Relaxed structures: Pmc21 ScAlN2(010) [wurtzite (10-10)] on R-3 Ba2BiSbO6(11-20)

3 cells of ScAlN2(010) on 1 of Ba2BiSbO6(11-20), with [10-1] along [1-10-1]; the film is strained by +4.3% and +0.2% in the plane and −2.2% along its normal. The learned potential PET-MAD placed the film on the substrate, for up to three pairs of terminations. DFT then relaxed up to 6 Å on each side of the interface, with the rest of the substrate held and the rest of the film rigid, and the same atoms of each slab alone.

The interface (24 Al, 12 Ba, 6 Bi, 48 N, 36 O, 6 Sb and 24 Sc atoms), relaxed in r2SCAN+rVV10:
156
Lattice="6.0145 0 0 -0.1034 8.5416 0 0 0 53.76" pbc="T T F"
O 0.68 4.296 6.796
O 4.237 8.514 6.835
Bi 2.514 4.289 7.671
Ba 5.656 2.16 7.768
Ba 5.61 6.386 7.844
O 2.742 2.007 7.976
Sb 2.897 0.021 8.064
O 2.642 6.573 8.128
O 1.027 0.048 8.644
O 4.695 4.133 9.373
O 3.909 0.083 9.731
O 1.593 4.222 9.652
O -0.076 6.296 10.655
Bi 5.972 0.004 10.898
Ba 2.975 2.303 10.884
Sb 5.953 4.305 10.852
Ba 2.892 6.33 10.906
O 0.01 2.326 11.115
O 4.415 4.459 12.13
O 1.205 4.488 12.418
O 1.647 8.325 12.376
O 4.451 8.354 12.664
O 3.004 1.977 13.626
Sb 3.007 0 13.914
Ba 5.979 2.129 13.914
Bi 2.956 4.271 13.914
Ba -0.068 6.413 13.914
O 2.907 6.564 14.201
O 1.46 0.188 15.163
O 4.706 4.054 15.409
O 4.264 0.217 15.451
O 1.496 4.083 15.697
O -0.055 6.248 16.659
Bi 0 0 16.946
Ba 2.991 2.142 16.946
Sb -0.052 4.271 16.946
Ba 2.92 6.4 16.946
O 5.966 2.294 17.234
O 4.415 4.459 18.196
O 1.647 8.325 18.442
O 1.205 4.488 18.484
O 4.451 8.354 18.73
O 3.016 1.929 19.795
Bi 2.961 4.331 19.893
Ba 5.987 1.893 20.032
Sb 2.91 8.464 19.993
Ba -0.048 6.547 20.12
O 2.957 6.463 20.091
O 1.377 8.528 21.198
O 4.311 0.015 21.479
O 4.825 4.375 21.463
O 1.607 4.512 22.066
Ba 2.979 2.063 22.587
O 0.36 2.277 22.818
Sb 5.951 4.196 23.013
Ba 3.021 6.515 23.142
O -0.023 5.94 23.867
Bi 5.987 0.55 24.058
O 2.041 0.147 24.153
O 4.485 3.636 24.17
Sc 3.812 3.174 26.044
Sc 5.754 5.892 25.983
N 0.197 1.33 26.084
N 2.063 4.277 26.108
Sc 2.172 0.045 26.174
N 3.988 7.173 26.16
Al 0.79 3.115 26.92
Al 4.875 0.227 27.023
Al 2.691 5.881 26.97
N 3.387 1.392 27.073
N 5.241 4.195 27.069
N 1.135 6.973 27.054
N 1.249 2.732 28.709
Al 2.813 1.686 28.832
Al 4.759 4.518 28.846
N 3.206 5.588 28.758
Al 0.722 7.334 28.848
N 5.222 8.441 28.788
N 2.156 0.011 29.691
N 4.108 2.87 29.723
N 0.059 5.696 29.722
Sc 5.89 1.613 29.76
Sc 1.832 4.433 29.751
Sc 3.813 7.291 29.756
Sc 1.897 0.178 31.824
Sc 3.868 3.026 31.824
Sc 5.838 5.873 31.824
N 0.118 1.438 31.865
N 2.088 4.286 31.865
N 4.059 7.133 31.865
Al 4.827 0.232 32.74
Al 0.783 3.079 32.74
Al 2.753 5.926 32.74
N 3.289 1.317 32.841
N 5.26 4.164 32.841
N 1.216 7.011 32.841
N 1.266 2.742 34.512
N 3.237 5.589 34.512
N 5.207 8.437 34.512
Al 2.804 1.655 34.614
Al 4.774 4.502 34.614
Al 0.73 7.35 34.614
N 2.138 0.017 35.491
Sc 5.892 1.601 35.531
N 4.109 2.864 35.491
Sc 1.848 4.448 35.531
N 0.065 5.711 35.491
Sc 3.818 7.295 35.531
Sc 1.897 0.178 37.609
Sc 3.868 3.026 37.609
Sc 5.838 5.873 37.609
N 0.118 1.438 37.65
N 2.088 4.286 37.65
N 4.059 7.133 37.65
Al 4.827 0.232 38.525
Al 0.783 3.079 38.525
Al 2.753 5.926 38.525
N 3.289 1.317 38.627
N 5.26 4.164 38.627
N 1.216 7.011 38.627
N 1.266 2.742 40.297
N 3.237 5.589 40.297
N 5.207 8.437 40.297
Al 2.804 1.655 40.399
Al 4.774 4.502 40.399
Al 0.73 7.35 40.399
N 2.138 0.017 41.276
Sc 5.892 1.601 41.316
N 4.109 2.864 41.276
Sc 1.848 4.448 41.316
N 0.065 5.711 41.276
Sc 3.818 7.295 41.316
Sc 1.902 0.18 43.389
N 0.121 1.438 43.432
Sc 3.872 3.027 43.389
N 2.091 4.285 43.432
Sc 5.843 5.875 43.389
N 4.061 7.132 43.432
Al 4.826 0.238 44.272
Al 0.782 3.086 44.272
Al 2.753 5.933 44.272
N 3.294 1.319 44.373
N 5.264 4.166 44.373
N 1.22 7.013 44.373
N 1.274 2.74 46.061
N 3.244 5.587 46.061
N 5.215 8.435 46.061
Al 2.841 1.636 46.186
Al 4.812 4.483 46.186
Al 0.767 7.33 46.186
Sc 5.846 1.636 46.967
N 4.183 2.812 46.955
Sc 1.802 4.483 46.967
N 0.139 5.659 46.955
Sc 3.773 7.33 46.967
N 2.109 8.507 46.955

The strained slab of Pmc21 ScAlN2(010) [wurtzite (10-10)] alone (24 Al, 48 N and 24 Sc atoms), relaxed in r2SCAN+rVV10:
96
Lattice="6.0145 0 0 -0.1034 8.5416 0 0 0 34.56" pbc="T T F"
Sc 1.865 0.215 6.851
N 0.198 1.392 6.894
Sc 3.835 3.062 6.851
N 2.169 4.239 6.894
Sc 5.805 5.909 6.851
N 4.139 7.087 6.894
Al 4.865 0.22 7.659
Al 0.821 3.068 7.659
Al 2.791 5.915 7.659
N 3.294 1.327 7.775
N 5.264 4.174 7.775
N 1.22 7.021 7.775
N 1.268 2.752 9.474
N 3.239 5.599 9.474
N 5.209 8.446 9.474
Al 2.803 1.673 9.57
Al 4.773 4.52 9.57
Al 0.729 7.367 9.57
N 2.149 0.019 10.419
N 4.119 2.866 10.419
N 0.075 5.713 10.419
Sc 5.897 1.609 10.462
Sc 1.853 4.456 10.462
Sc 3.823 7.303 10.462
Sc 1.903 0.184 12.534
Sc 3.873 3.032 12.534
Sc 5.843 5.879 12.534
N 0.123 1.444 12.575
N 2.094 4.292 12.575
N 4.064 7.139 12.575
Al 4.832 0.237 13.45
Al 0.788 3.085 13.45
Al 2.758 5.932 13.45
N 3.295 1.323 13.551
N 5.265 4.17 13.551
N 1.221 7.017 13.551
N 1.272 2.748 15.222
N 3.242 5.595 15.222
N 5.212 8.443 15.222
Al 2.809 1.661 15.324
Al 4.78 4.508 15.324
Al 0.736 7.356 15.324
N 2.144 0.023 16.201
Sc 5.897 1.607 16.241
N 4.114 2.87 16.201
Sc 1.853 4.454 16.241
N 0.07 5.717 16.201
Sc 3.823 7.301 16.241
Sc 1.903 0.184 18.319
Sc 3.873 3.032 18.319
Sc 5.843 5.879 18.319
N 0.123 1.444 18.36
N 2.094 4.292 18.36
N 4.064 7.139 18.36
Al 4.832 0.237 19.235
Al 0.788 3.085 19.235
Al 2.758 5.932 19.235
N 3.295 1.323 19.337
N 5.265 4.17 19.337
N 1.221 7.017 19.337
N 1.272 2.748 21.007
N 3.242 5.595 21.007
N 5.212 8.443 21.007
Al 2.809 1.661 21.109
Al 4.78 4.508 21.109
Al 0.736 7.356 21.109
N 2.144 0.023 21.986
Sc 5.897 1.607 22.026
N 4.114 2.87 21.986
Sc 1.853 4.454 22.026
N 0.07 5.717 21.986
Sc 3.823 7.301 22.026
Sc 1.908 0.186 24.099
N 0.126 1.444 24.142
Sc 3.878 3.033 24.099
N 2.096 4.291 24.142
Sc 5.848 5.881 24.099
N 4.067 7.138 24.142
Al 4.832 0.244 24.982
Al 0.788 3.091 24.982
Al 2.758 5.939 24.982
N 3.299 1.325 25.083
N 5.269 4.172 25.083
N 1.225 7.019 25.083
N 1.279 2.746 26.771
N 3.249 5.593 26.771
N 5.22 8.441 26.771
Al 2.847 1.642 26.896
Al 4.817 4.489 26.896
Al 0.773 7.336 26.896
Sc 5.852 1.642 27.677
N 4.188 2.818 27.665
Sc 1.808 4.489 27.677
N 0.144 5.665 27.665
Sc 3.778 7.336 27.677
N 2.115 8.512 27.665

The interface (24 Al, 12 Ba, 6 Bi, 48 N, 36 O, 6 Sb and 24 Sc atoms), relaxed in r2SCAN+rVV10:
156
Lattice="6.0145 0 0 -0.1034 8.5416 0 0 0 53.76" pbc="T T F"
O 5.295 4.296 6.701
O 1.667 0.005 6.77
Bi 3.452 4.273 7.554
Ba 0.333 2.189 7.766
Ba 0.265 6.415 7.807
O 3.272 2.019 7.916
Sb 3.131 0.03 7.979
O 3.193 6.58 8.022
O 4.989 0.059 8.595
O 1.356 4.189 9.504
O 4.432 4.21 9.468
O 2.1 0.081 9.633
O -0.06 6.307 10.637
Ba 2.999 2.316 10.83
Sb 5.949 4.313 10.836
Ba 2.936 6.304 10.816
Bi 0.088 0.001 10.878
O 5.941 2.329 11.068
O 4.415 4.459 12.112
O 1.205 4.488 12.4
O 1.647 8.325 12.358
O 4.451 8.354 12.645
O 3.004 1.977 13.607
Sb 3.007 0 13.895
Ba 5.979 2.129 13.895
Bi 2.956 4.271 13.895
Ba -0.068 6.413 13.895
O 2.907 6.564 14.183
O 1.46 0.188 15.145
O 4.264 0.217 15.433
O 4.706 4.054 15.391
O 1.496 4.083 15.678
O -0.055 6.248 16.64
Bi 0 0 16.928
Ba 2.991 2.142 16.928
Sb -0.052 4.271 16.928
Ba 2.92 6.4 16.928
O 5.966 2.294 17.216
O 4.415 4.459 18.178
O 1.647 8.325 18.424
O 1.205 4.488 18.466
O 4.451 8.354 18.711
O 2.941 1.983 19.627
Bi 2.908 4.208 19.87
Sb 3.006 -0.001 19.972
Ba -0.077 6.566 20.024
Ba 5.949 1.917 20.084
O 2.932 6.506 20.096
O 1.522 0.049 21.263
O 4.315 0.202 21.404
O 1.192 3.903 21.564
O 4.366 3.996 21.968
Ba 2.956 6.442 22.676
O 5.619 6.203 22.816
Sb -0.016 4.263 23.011
Ba 2.959 1.962 23.138
O 5.722 2.598 23.96
O 1.437 4.793 24.205
Bi -0.051 7.9 24.173
O 3.903 8.274 24.299
Sc 5.651 2.841 26.06
Sc 1.808 5.444 26.11
N 0.008 6.936 26.13
N 1.922 1.224 26.2
N 3.894 4.073 26.223
Sc 3.595 0.015 26.258
Al 2.598 2.842 27.04
Al 4.606 5.682 27.019
Al 0.656 0.088 27.094
N 5.103 1.14 27.129
N 3.068 6.764 27.141
N 1.029 3.928 27.16
N 3.078 2.531 28.838
N 5.084 5.395 28.815
N 1.024 8.212 28.836
Al 4.627 1.467 28.921
Al 0.588 4.29 28.932
Al 2.559 7.113 28.913
Sc 1.708 1.383 29.844
N 5.939 2.642 29.799
Sc 3.689 4.237 29.823
N 1.911 5.478 29.796
Sc 5.64 7.087 29.839
N 3.866 8.341 29.782
N 1.95 1.22 31.945
Sc 5.7 2.807 31.904
N 3.921 4.067 31.945
Sc 1.656 5.655 31.904
N 5.891 6.915 31.945
Sc 3.627 8.502 31.904
Al 0.645 0.013 32.819
Al 2.615 2.861 32.819
Al 4.585 5.708 32.819
N 5.122 1.098 32.921
N 1.078 3.946 32.921
N 3.048 6.793 32.921
N 3.099 2.524 34.592
N 5.069 5.371 34.592
N 1.025 8.218 34.592
Al 4.636 1.437 34.694
Al 0.592 4.284 34.694
Al 2.563 7.131 34.694
Sc 1.71 1.383 35.61
N 5.941 2.646 35.57
Sc 3.68 4.23 35.61
N 1.897 5.493 35.57
Sc 5.651 7.077 35.61
N 3.867 8.34 35.57
N 1.95 1.22 37.73
Sc 5.7 2.807 37.689
N 3.921 4.067 37.73
Sc 1.656 5.655 37.689
N 5.891 6.915 37.73
Sc 3.627 8.502 37.689
Al 0.645 0.013 38.605
Al 2.615 2.861 38.605
Al 4.585 5.708 38.605
N 5.122 1.098 38.706
N 1.078 3.946 38.706
N 3.048 6.793 38.706
N 3.099 2.524 40.377
N 5.069 5.371 40.377
N 1.025 8.218 40.377
Al 4.636 1.437 40.479
Al 0.592 4.284 40.479
Al 2.563 7.131 40.479
Sc 1.71 1.383 41.396
N 5.941 2.646 41.356
Sc 3.68 4.23 41.396
N 1.897 5.493 41.356
Sc 5.651 7.077 41.396
N 3.867 8.34 41.356
N 1.953 1.22 43.511
Sc 5.705 2.809 43.469
N 3.923 4.067 43.511
Sc 1.661 5.656 43.469
N 5.894 6.914 43.511
Sc 3.631 8.504 43.469
Al 0.644 0.02 44.351
Al 2.615 2.867 44.351
Al 4.585 5.714 44.351
N 5.126 1.1 44.453
N 1.082 3.948 44.453
N 3.052 6.795 44.453
N 3.106 2.522 46.141
N 5.077 5.369 46.141
N 1.032 8.216 46.141
Al 4.674 1.417 46.266
Al 0.63 4.265 46.266
Al 2.6 7.112 46.266
Sc 1.665 1.418 47.047
N 0.001 2.594 47.035
Sc 3.635 4.265 47.047
N 1.971 5.441 47.035
Sc 5.605 7.112 47.047
N 3.942 8.288 47.035
